Relaxed surfaces of Ca2Al7 (R-3m)

Miller indices refer to the conventional cell with roughly a = 5.6 Å, c = 39.2 Å. A slab's termination, or an adsorbate's site, needn't be the most stable one. Unless it was free, the lattice is the bulk crystal's, which may come from another functional.

A (11-29) slab (140 Al and 40 Ca atoms), relaxed in LDA:
180
Lattice="9.6172 0 0 -3.2057 30.964 0 0 0 26.7492" pbc="T T F"
Al 6.454 0.302 7.545
Al 1.653 5.326 7.563
Al 6.468 10.55 7.744
Ca 1.522 11.964 8.229
Ca -0.041 27.333 8.242
Al 0.178 7.273 8.546
Al 5.003 2.221 8.587
Al 7.946 2.222 8.599
Al 3.072 7.342 8.583
Al 4.073 9.834 8.597
Al 3.38 17.687 8.584
Al 6.192 17.695 8.554
Al -1.527 22.673 8.644
Al 2.429 25.163 8.637
Al 3.947 4.707 8.731
Al -0.848 9.763 8.653
Al 7.941 12.505 8.681
Al 1.429 22.688 8.669
Al -2.476 25.214 8.731
Al 6.415 27.882 8.717
Al 0.933 30.601 8.684
Al 5.566 30.594 8.684
Al 8.971 4.713 8.752
Ca 6.46 7.383 8.805
Al 2.425 15.212 8.753
Al 7.185 15.263 8.818
Al 2.343 20.178 8.798
Al 7.228 20.183 8.787
Ca 1.664 2.365 8.854
Ca 4.852 13.065 8.918
Ca 4.782 22.723 8.877
Ca 3.283 28.448 8.872
Ca 0.002 17.747 8.961
Al -1.536 29.827 9.542
Al 0.014 14.415 9.602
Al 1.545 9.208 9.82
Al -0.05 24.597 9.832
Al 6.461 4.09 9.862
Al 4.794 19.547 9.919
Ca 4.774 25.903 10.675
Ca 6.382 10.453 10.806
Al 3.201 11.001 10.943
Al 2.404 13.592 10.916
Al 0.825 29.065 10.899
Al 0.119 0.617 10.996
Al 3.163 0.622 11.02
Al 4.048 3.212 11.032
Al 8.838 3.194 11.029
Al 4.779 5.807 11.017
Al -0.762 8.391 10.986
Al 4.008 8.365 11.003
Al 7.128 13.616 11.022
Al 7.198 18.651 11.03
Al 2.365 23.82 11.033
Al -2.405 23.863 11.014
Al 1.583 26.44 10.959
Al 5.569 29.072 10.987
Ca 6.43 0.791 11.149
Ca 1.651 5.795 11.115
Al 8.12 5.836 11.066
Ca 4.798 16.321 11.14
Al 2.408 18.667 11.051
Ca -0.024 21.22 11.079
Al 3.122 21.24 11.133
Al 6.465 21.293 11.138
Al -1.499 16.081 11.166
Al 1.522 16.093 11.158
Ca -0.018 11.59 11.318
Ca -1.594 27.027 11.33
Al 3.227 28.345 12.113
Al 1.643 2.504 12.213
Al 6.393 7.609 12.191
Al 4.801 12.867 12.184
Al 4.771 23.09 12.22
Al -0.001 18.02 12.269
Ca 1.617 8.991 13.021
Ca -0.006 24.449 13.073
Ca 6.431 4.27 13.211
Al 4.03 1.73 13.338
Al 8.835 1.736 13.334
Al 7.176 12.119 13.342
Al 3.139 14.679 13.303
Al 0.783 27.538 13.331
Al 5.588 27.578 13.313
Al 1.559 30.092 13.32
Al 0.008 4.3 13.373
Al 3.273 4.337 13.446
Al 4.036 6.914 13.384
Al 8.852 6.897 13.407
Al 8.014 9.508 13.375
Al 2.376 12.101 13.365
Al 6.403 14.716 13.376
Al 2.382 17.286 13.411
Al 7.193 17.28 13.415
Al -1.642 19.833 13.38
Ca 4.805 19.759 13.356
Al 1.647 19.888 13.429
Al 2.423 22.442 13.418
Al 7.235 22.402 13.436
Al 6.411 24.99 13.375
Al 4.848 30.146 13.37
Ca -1.599 30.22 13.393
Ca -0.019 14.746 13.538
Ca 4.794 10.025 13.728
Ca 3.212 25.53 13.677
Al 6.413 0.996 14.48
Al 4.769 16.512 14.536
Al -1.565 26.89 14.529
Al 1.611 6.149 14.565
Al 0.019 11.407 14.558
Al -0.021 21.635 14.637
Ca 6.429 7.426 15.431
Ca 4.8 22.953 15.419
Ca 1.614 2.694 15.609
Al 4.889 2.923 15.591
Al 7.911 2.934 15.583
Ca 4.76 13.221 15.634
Ca -0.018 18.225 15.6
Al 0.084 28.74 15.616
Al 6.358 28.687 15.611
Al 4.003 0.349 15.699
Al 8.831 0.365 15.719
Al 8.9 5.4 15.727
Al 2.403 10.651 15.746
Al 1.633 13.209 15.732
Al 7.909 13.18 15.683
Al 2.363 15.804 15.717
Al 7.19 15.821 15.72
Al 3.249 18.394 15.729
Al 5.61 26.117 15.735
Al 0.84 26.16 15.717
Ca 3.23 28.76 15.67
Al 4.007 5.424 15.833
Al 3.211 8.015 15.806
Al 7.173 10.624 15.763
Al 6.293 18.398 15.753
Al 2.381 20.914 15.85
Al 7.254 20.908 15.762
Al 1.623 23.54 15.79
Ca 0.029 8.562 15.943
Ca -1.568 24.077 16.074
Al -1.588 30.433 16.83
Al 4.866 9.808 16.929
Al -0.049 14.926 16.887
Al 3.256 25.383 16.917
Al 6.397 4.6 17.147
Al 4.742 20.152 17.207
Ca 6.41 1.269 17.788
Ca 1.56 5.951 17.831
Al 8.844 3.753 17.931
Ca -0.048 11.632 17.944
Ca 4.747 16.65 17.895
Ca -0.077 21.532 17.877
Ca -1.576 27.257 17.872
Al 3.986 3.804 17.996
Al 2.465 14.308 18.018
Al 7.058 14.303 17.997
Al 6.408 22.098 18.032
Al 5.682 24.765 18.018
Al 0.863 29.801 17.952
Al 5.595 29.797 17.962
Al 8.088 6.511 18.068
Al 7.259 9.253 18.096
Al 2.273 19.378 18.066
Al 7.257 19.386 18.065
Al 0.777 24.817 18.112
Al 1.777 27.291 18.08
Al 4.733 27.306 18.106
Al 0.219 1.32 18.195
Al 3.031 1.328 18.165
Al 2.339 9.182 18.152
Al 3.34 11.674 18.166
Al 6.234 11.743 18.203
Al -1.535 16.794 18.15
Al 1.408 16.795 18.162
Ca 4.89 7.051 18.52
Ca 3.247 22.647 18.507
Al -0.056 8.465 19.005
Al 4.759 13.69 19.186
Al -0.042 18.714 19.204

A (0 1 -1 11) slab (112 Al and 32 Ca atoms), relaxed in LDA:
144
Lattice="11.105 0 0 2.7763 21.9362 0 0 0 26.4634" pbc="T T F"
Al 8.332 11.625 7.68
Al 5.521 7.631 7.906
Al 11.137 7.627 7.894
Ca 5.563 0.54 8.328
Ca 11.104 0.541 8.327
Al 9.729 3.394 8.345
Al 11.126 17.949 8.277
Al 5.537 17.956 8.271
Al 1.393 3.427 8.402
Al 4.167 3.426 8.397
Al 6.936 3.395 8.352
Al 2.79 13.954 8.373
Al 8.328 14.095 8.394
Al 5.553 20.604 8.789
Al 11.109 20.604 8.784
Al 6.911 9.727 8.852
Al 9.75 9.725 8.855
Ca 2.776 6.657 9.021
Ca 8.329 6.798 8.97
Al 1.408 9.611 9.068
Al 4.148 9.615 9.076
Ca 2.778 18.928 9.203
Ca 8.333 18.922 9.193
Ca 5.597 12.919 9.33
Ca 11.061 12.926 9.338
Al 4.169 15.999 9.413
Al 6.904 16.035 9.448
Al 9.766 16.022 9.44
Al 12.489 15.987 9.4
Al 5.598 5.367 9.526
Al 11.057 5.367 9.522
Al 2.782 1.389 9.566
Al 8.336 1.439 9.63
Al 2.772 11.681 10.044
Al 8.326 11.551 10.316
Al 8.338 4.043 10.53
Al 2.787 3.891 10.648
Al 5.554 7.861 10.596
Al 11.105 7.857 10.586
Al 4.144 21.342 11.011
Al 6.968 21.335 11
Al 9.69 21.326 10.979
Al 12.528 21.332 10.976
Al 2.771 14.201 11.064
Al 8.338 14.187 11.087
Al 5.6 10.434 11.242
Al 11.077 10.422 11.234
Ca 5.551 18.458 11.32
Ca 11.11 18.459 11.336
Ca 5.595 2.761 11.566
Ca 11.077 2.758 11.57
Al 2.753 16.786 11.7
Al 8.352 16.777 11.692
Al 1.374 5.848 11.881
Al 4.181 5.853 11.888
Al 6.934 5.885 11.898
Al 9.725 5.887 11.905
Ca 2.781 9.122 12.223
Ca 5.55 15.127 12.225
Al 2.788 1.37 12.293
Ca 8.334 9.034 12.269
Ca 11.109 15.141 12.261
Al 8.335 1.274 12.351
Al 4.126 12.284 12.453
Al 6.976 12.312 12.514
Al 9.7 12.31 12.507
Al 12.519 12.286 12.453
Al 2.774 19.422 12.499
Al 8.333 19.422 12.49
Al 5.579 0.093 13.219
Al 11.062 0.089 13.226
Al 8.327 3.892 13.184
Al 5.526 7.741 13.245
Al 11.149 7.744 13.237
Al 2.778 3.942 13.279
Al 6.906 17.458 13.95
Al 5.549 10.347 13.974
Al 11.107 10.348 13.964
Al 4.181 17.46 13.956
Al 9.755 17.485 14.01
Al 12.468 17.484 14.01
Al 2.77 6.559 14.113
Al 8.317 6.463 14.17
Ca 2.773 14.629 14.203
Ca 8.332 14.643 14.239
Ca 11.1 20.647 14.24
Ca 5.548 20.736 14.195
Al 1.38 1.946 14.559
Al 4.171 1.949 14.566
Al 6.924 1.98 14.576
Al 9.731 1.985 14.582
Al 5.529 12.992 14.771
Al 11.128 12.983 14.763
Ca 5.51 5.072 14.897
Ca 11.133 5.075 14.894
Ca 2.772 11.31 15.128
Ca 8.33 11.311 15.143
Al 2.805 19.347 15.229
Al 8.281 19.336 15.222
Al 5.543 15.583 15.377
Al 11.111 15.568 15.399
Al 1.354 8.438 15.487
Al 4.191 8.444 15.484
Al 6.913 8.435 15.463
Al 9.737 8.428 15.452
Al 8.318 3.942 15.816
Al 2.767 3.791 15.933
Al 2.776 21.913 15.877
Al 8.327 21.909 15.868
Al 5.555 18.219 16.148
Al 11.109 18.089 16.42
Al 2.769 6.395 16.834
Al 5.507 2.466 16.937
Al 11.153 2.467 16.942
Al 8.323 6.444 16.898
Al 4.116 13.748 17.024
Al 6.977 13.735 17.015
Al 9.713 13.771 17.051
Al 12.497 13.782 17.064
Ca 2.82 16.843 17.126
Ca 8.284 16.851 17.134
Ca 5.549 10.847 17.27
Ca 11.103 10.842 17.26
Ca 8.329 1.176 17.443
Al 9.734 20.155 17.387
Al 12.473 20.159 17.395
Ca 2.776 1.036 17.493
Al 4.131 20.045 17.608
Al 6.97 20.043 17.612
Al 2.772 9.166 17.68
Al 8.328 9.166 17.675
Al 1.376 4.439 18.118
Al 4.169 4.438 18.112
Al 6.938 4.407 18.067
Al 9.712 4.407 18.062
Ca 5.542 7.293 18.136
Ca 11.106 7.292 18.136
Al 5.553 15.675 18.07
Al 11.091 15.815 18.09
Al 2.756 11.821 18.187
Al 8.344 11.814 18.192
Al 5.584 0.202 18.558
Al 11.073 0.207 18.569
Al 5.549 18.145 18.784

A (11-26) slab (112 Al and 32 Ca atoms), relaxed in LDA:
144
Lattice="9.6172 0 0 -3.2057 28.3658 0 0 0 25.2386" pbc="T T F"
Al 2.594 17.226 7.743
Al 7.071 17.213 7.747
Al 1.405 14.808 7.934
Al -1.427 14.785 8.041
Al 4.969 0.494 8.094
Al 7.843 0.49 8.063
Ca 1.647 0.609 8.117
Al 1.67 7.8 8.161
Al 4.878 21.912 8.174
Ca 4.836 15.018 8.257
Al 0.763 26.488 8.323
Ca 6.357 9.237 8.44
Al 7.22 12.409 8.411
Ca -0.063 23.392 8.446
Al 5.711 26.558 8.355
Al 2.442 12.515 8.514
Al 6.425 2.639 8.663
Al 3.139 9.846 8.825
Al 0.021 16.866 8.76
Al 6.358 23.966 8.84
Ca 3.278 24.633 8.924
Ca 0.067 10.451 8.963
Al -0.715 7.261 9.105
Al 2.486 21.431 9.142
Al 3.957 7.179 9.218
Al 7.165 21.346 9.259
Al 4.959 4.736 9.358
Al 7.936 4.795 9.397
Al 4.851 11.833 9.455
Al 1.574 18.922 9.541
Al -1.527 18.843 9.584
Ca 4.863 18.843 9.552
Al -1.572 26.016 9.558
Ca 1.678 4.845 9.683
Al 8.834 2.237 9.837
Al 4.011 2.259 9.88
Al 2.345 16.184 10.176
Al 7.323 16.259 10.23
Al 6.375 6.741 10.442
Al -0.038 20.913 10.43
Al 0.1 27.997 10.475
Al 6.387 28.002 10.47
Al 3.343 13.721 10.698
Al 6.406 13.741 10.661
Ca 3.237 28.075 10.733
Ca 0.044 13.876 10.78
Al 0.796 25.438 10.842
Al 7.228 11.247 10.852
Al 2.357 11.3 11.001
Al 5.586 25.495 10.965
Al 1.625 1.678 11.192
Ca 1.607 8.194 11.216
Ca 4.798 22.352 11.211
Al 8.015 8.742 11.269
Al 1.614 22.921 11.256
Al 4.845 15.798 11.45
Ca 4.805 9.326 11.555
Ca -1.613 23.5 11.573
Al 4.068 6.178 11.732
Al 8.837 6.174 11.68
Al 2.423 20.335 11.722
Al 7.264 20.362 11.774
Ca 6.434 3.614 11.96
Al -0.039 3.651 12.03
Al 3.198 17.808 12.116
Al 3.315 3.689 12.173
Al 0.003 10.806 12.224
Ca 0.044 17.752 12.194
Al 6.509 17.855 12.247
Al 3.215 24.984 12.181
Al 4 1.15 12.514
Al 8.804 1.147 12.51
Al 2.416 15.263 12.729
Al 7.22 15.26 12.725
Al 1.6 5.603 13.015
Al 1.506 26.92 12.992
Ca -1.647 27.024 13.045
Al 7.906 12.721 13.066
Al 4.799 19.791 13.057
Al 4.816 26.968 13.123
Al 1.642 12.759 13.209
Ca 4.786 12.796 13.279
Al 7.152 10.232 13.507
Al 0.75 24.414 13.465
Al 5.592 24.441 13.516
Al 2.383 10.236 13.559
Ca 6.415 7.084 13.684
Ca 0.01 21.276 13.666
Al 6.375 0.612 13.788
Al 3.205 7.668 13.97
Ca -0.004 8.216 14.023
Al -0.022 14.732 14.046
Al 6.4 21.854 13.982
Ca 3.216 22.423 14.028
Al 8.863 5.11 14.238
Al 2.428 19.281 14.273
Al 3.992 5.163 14.386
Al 7.219 19.338 14.397
Ca 1.559 2.534 14.458
Al 7.877 2.689 14.54
Ca 4.777 16.7 14.506
Al 4.814 2.669 14.578
Al 4.845 9.669 14.797
Al -1.703 16.778 14.763
Al 1.628 16.774 14.769
Al -1.565 23.863 14.808
Al 3.897 0.151 15.008
Al 8.875 0.226 15.062
Al 2.386 14.173 15.402
Al 7.209 14.151 15.359
Ca -0.075 11.565 15.556
Al -0.031 18.76 15.68
Al -0.076 25.932 15.655
Ca 3.152 25.933 15.687
Al 6.44 25.854 15.698
Al 6.37 4.577 15.783
Al 3.284 11.615 15.842
Al 6.261 11.674 15.881
Al 7.263 9.231 16.021
Al 0.849 23.43 15.979
Al 2.317 9.149 16.133
Al 5.528 23.345 16.097
Ca 1.536 5.959 16.275
Ca 4.736 20.143 16.315
Al 8.081 6.564 16.413
Al 1.656 20.809 16.399
Al -1.624 27.91 16.478
Al 4.795 13.771 16.576
Al 8.778 3.895 16.725
Al 4 4.001 16.827
Ca 4.863 7.173 16.799
Ca -1.54 21.384 16.793
Al 2.303 18.218 16.884
Al 7.251 18.288 16.916
Ca 6.384 1.392 16.982
Al -0.067 8.61 17.077
Ca -0.044 15.801 17.121
Al 6.251 15.916 17.145
Al 3.136 22.864 17.065
Al 3.03 1.625 17.198
Al 3.377 15.92 17.176
Al 0.198 1.602 17.305
Al 5.42 27.549 17.496
Al 0.943 27.562 17.491
